Relaxed point defects in Sb16Se21S3 (P-1)

Each is one defect in a periodic cell, named by the atoms that it adds and removes. Nearby atoms may have rearranged, and its site needn't be the most stable one. Unless it was free, the lattice is the bulk crystal's, which may come from another functional.

Ge in place of one Se atom (GeS6Sb32Se41, charge +2), relaxed in r2SCAN+rVV10:
80
Lattice="14.0461 -0.0598 -0.0015 -5.0119 13.1232 -0.0068 4.5357 6.5214 11.9805" pbc="T T T"
Sb 10.165 1.267 0.321
Sb -1.454 4.529 0.373
Sb 0.8 7.801 0.394
Sb 3.054 11.073 0.385
S 2.737 1.64 0.535
Se 5.102 4.788 0.587
Se 7.424 7.974 0.66
Se 9.719 11.312 0.674
Se 10.284 3.579 1.561
Se -1.489 6.957 1.575
Se 0.828 10.256 1.553
Se 2.993 13.503 1.568
Sb 14.241 0.927 1.692
Sb 2.385 4.203 1.702
Sb 4.639 7.491 1.767
Sb 6.994 10.684 1.75
Se 6.59 13.348 2.425
Se 13.827 3.584 2.537
Se 4.368 10.181 2.537
Se 2.054 6.901 2.554
Se 5.738 2.121 3.482
Se 7.999 5.396 3.521
Se -1.44 11.956 3.482
S 10.341 8.586 3.704
Sb 8.341 2.81 4.228
Sb 1.059 12.564 4.193
Sb 10.694 5.958 4.329
Sb 12.881 9.065 4.324
Se 4.463 5.377 4.475
Se 9.246 11.78 4.481
Se -2.743 15.278 4.456
Se 6.837 8.688 4.623
Sb 7.783 13.902 5.216
Se 1.6 9.784 5.345
Se 11.087 3.304 5.364
S 13.193 6.607 5.432
Se 3.98 13.123 5.419
Sb 6.673 6.281 5.707
Sb 11.43 12.806 5.678
Sb -0.506 16.12 5.664
Sb 9.21 9.225 5.827
Sb 4.36 10.195 6.316
Sb 14.365 3.606 6.364
Sb 2.388 6.835 6.357
S 0.422 13.09 6.528
Se 9.715 6.534 6.69
Se 12.074 9.88 6.666
Se 2.529 16.387 6.681
Ge 6.047 12.553 6.761
Se 4.545 7.775 7.533
Se 9.173 14.376 7.468
Se 16.505 4.447 7.644
Sb 0.781 10.445 7.746
Sb 2.805 13.748 7.713
Sb 12.513 7.107 7.782
Sb 5.355 16.797 7.811
S 3.255 11.052 8.387
Se 15.1 7.711 8.497
Se 7.918 17.576 8.495
Se 5.571 14.129 8.571
Se 9.122 9.263 9.43
Se 11.425 12.504 9.449
Se 6.881 6.031 9.486
Se -0.346 15.822 9.501
Sb 8.848 11.913 10.177
Sb 6.446 8.664 10.26
Sb 11.072 15.244 10.313
Sb -0.734 18.451 10.297
Se 10.472 5.948 10.404
Se 14.978 12.497 10.438
Se 12.697 9.181 10.466
Se 3.194 15.853 10.47
Se 3.795 8.11 11.33
Se 6.011 11.442 11.353
Se 8.339 14.658 11.372
S 10.787 17.743 11.44
Sb 10.434 8.341 11.59
Sb 12.699 11.664 11.618
Sb 3.202 18.258 11.605
Sb 15.003 14.895 11.668

Ge in place of one Se atom (GeS6Sb32Se41, charge +1, atomic moments summing to 0.6 μB), loosely relaxed in r2SCAN+rVV10:
80
Lattice="14.0461 -0.0598 -0.0015 -5.0119 13.1232 -0.0068 4.5357 6.5214 11.9805" pbc="T T T"
Sb -1.506 4.598 0.345
Sb 0.789 7.835 0.347
Sb 10.293 1.241 0.358
Sb 3.069 11.105 0.354
S 2.744 1.665 0.548
Se 5.144 4.809 0.603
Se 7.419 8.059 0.654
Se 9.693 11.373 0.659
Se 10.298 3.637 1.523
Se 0.817 10.275 1.504
Se 3.017 13.53 1.525
Se -1.494 7.002 1.551
Sb 14.256 0.992 1.722
Sb 2.433 4.227 1.724
Sb 6.98 10.795 1.736
Sb 4.638 7.56 1.763
Se 13.855 3.647 2.501
Se 2.049 6.932 2.517
Se 4.338 10.235 2.525
Se 6.597 13.464 2.477
Se 5.78 2.136 3.45
Se -1.534 11.851 3.417
Se 8.061 5.38 3.525
S 10.302 8.481 3.658
Sb 8.357 2.691 4.247
Sb 12.917 9.12 4.248
Sb 1.163 12.552 4.192
Sb 10.719 5.841 4.293
Se -2.709 15.223 4.433
Se 4.479 5.419 4.451
Se 9.105 11.758 4.452
Se 6.723 8.687 4.574
Se 11.138 3.199 5.313
Se 1.505 9.85 5.297
Se 3.725 13.066 5.331
S 13.274 6.576 5.444
Sb 9.117 9.336 5.625
Sb 11.594 12.741 5.649
Sb -0.496 16.122 5.611
Sb 6.703 6.249 5.661
Sb 7.499 13.32 5.871
Sb 14.244 3.618 6.295
Sb 2.409 6.899 6.331
S 0.161 13.141 6.396
Sb 4.57 10.251 6.497
Se 11.998 9.811 6.598
Se 9.814 6.399 6.713
Se 2.553 16.375 6.657
Se 16.438 4.479 7.55
Se 9.212 14.395 7.508
Se 4.581 7.784 7.575
Sb 12.543 7.1 7.74
Sb 0.657 10.449 7.687
Sb 5.286 16.978 7.657
Ge 6.568 11.755 7.834
Sb 2.925 13.607 7.753
S 3.134 11.026 8.407
Se 15.122 7.783 8.473
Se 7.897 17.58 8.45
Se 5.465 13.825 8.603
Se 9.111 9.308 9.402
Se 11.417 12.587 9.448
Se 6.874 6.053 9.489
Se -0.351 15.885 9.478
Sb 8.796 11.948 10.202
Sb 6.487 8.697 10.257
Sb 11.088 15.279 10.292
Sb -0.753 18.521 10.281
Se 10.467 5.979 10.372
Se 12.681 9.262 10.428
Se 14.968 12.553 10.434
Se 3.198 15.884 10.432
Se 3.81 8.159 11.354
Se 6.092 11.448 11.355
Se 8.338 14.688 11.351
S 10.734 17.851 11.441
Sb 10.443 8.404 11.549
Sb 12.685 11.702 11.605
Sb 15.002 14.948 11.646
Sb 3.223 18.272 11.591

Ge in place of one Se atom (GeS6Sb32Se41, charge -1, atomic moments summing to 0.6 μB), loosely relaxed in r2SCAN+rVV10:
80
Lattice="14.0461 -0.0598 -0.0015 -5.0119 13.1232 -0.0068 4.5357 6.5214 11.9805" pbc="T T T"
Sb -1.454 4.606 0.279
Sb 3.1 11.14 0.316
Sb 10.329 1.265 0.352
Sb 0.864 7.851 0.394
S 2.812 1.689 0.527
Se 5.228 4.841 0.597
Se 7.465 8.092 0.649
Se 9.739 11.388 0.645
Se 10.367 3.652 1.511
Se -1.432 6.966 1.535
Se 0.894 10.297 1.529
Se 3.094 13.535 1.547
Sb 14.298 1.001 1.709
Sb 2.462 4.248 1.716
Sb 7.048 10.818 1.724
Sb 4.737 7.608 1.781
Se 13.897 3.663 2.458
Se 2.118 6.95 2.544
Se 4.399 10.26 2.487
Se 6.672 13.493 2.471
Se 5.745 2.01 3.485
Se 8.023 5.315 3.467
Se -1.488 11.892 3.481
S 10.314 8.549 3.575
Sb 8.352 2.672 4.244
Sb 12.845 9.114 4.216
Sb 10.677 5.969 4.277
Sb 1.123 12.439 4.277
Se 6.719 8.585 4.414
Se 9.04 11.876 4.44
Se -2.812 15.256 4.39
Se 4.446 5.318 4.464
Se 11.09 3.231 5.335
Se 3.874 13.013 5.338
S 13.208 6.541 5.405
Se 1.537 9.752 5.396
Sb 6.711 6.218 5.599
Sb 9.085 9.457 5.607
Sb 11.254 12.682 5.629
Sb -0.584 16.045 5.599
Sb 14.14 3.553 6.363
Sb 2.316 6.852 6.402
Sb 4.521 10.179 6.419
Sb 6.892 13.368 6.358
S 0.359 13.008 6.548
Se 9.718 6.534 6.625
Ge 11.941 9.906 6.636
Se 2.49 16.344 6.614
Se 6.918 10.975 7.508
Se 9.143 14.28 7.526
Se 16.381 4.375 7.585
Sb 12.416 7.19 7.642
Se 4.53 7.708 7.567
Sb 14.493 10.358 7.682
Sb 2.945 13.51 7.715
Sb 5.202 16.89 7.72
S 3.364 11.057 8.419
Se 14.992 7.695 8.496
Se 5.577 14.25 8.494
Se 7.804 17.567 8.485
Se 11.494 12.615 9.44
Se 6.943 6.066 9.49
Se 9.203 9.306 9.461
Se -0.287 15.89 9.481
Sb 6.541 8.743 10.241
Sb 8.872 11.975 10.207
Sb 11.138 15.315 10.273
Sb -0.681 18.546 10.25
Se 10.503 6.026 10.42
Se 15.041 12.566 10.408
Se 12.729 9.264 10.481
Se 3.254 15.912 10.457
Se 3.884 8.151 11.314
Se 6.149 11.466 11.321
Se 8.405 14.709 11.364
S 10.812 17.868 11.426
Sb 10.463 8.438 11.63
Sb 12.74 11.724 11.596
Sb 15.063 14.945 11.644
Sb 3.258 18.301 11.619
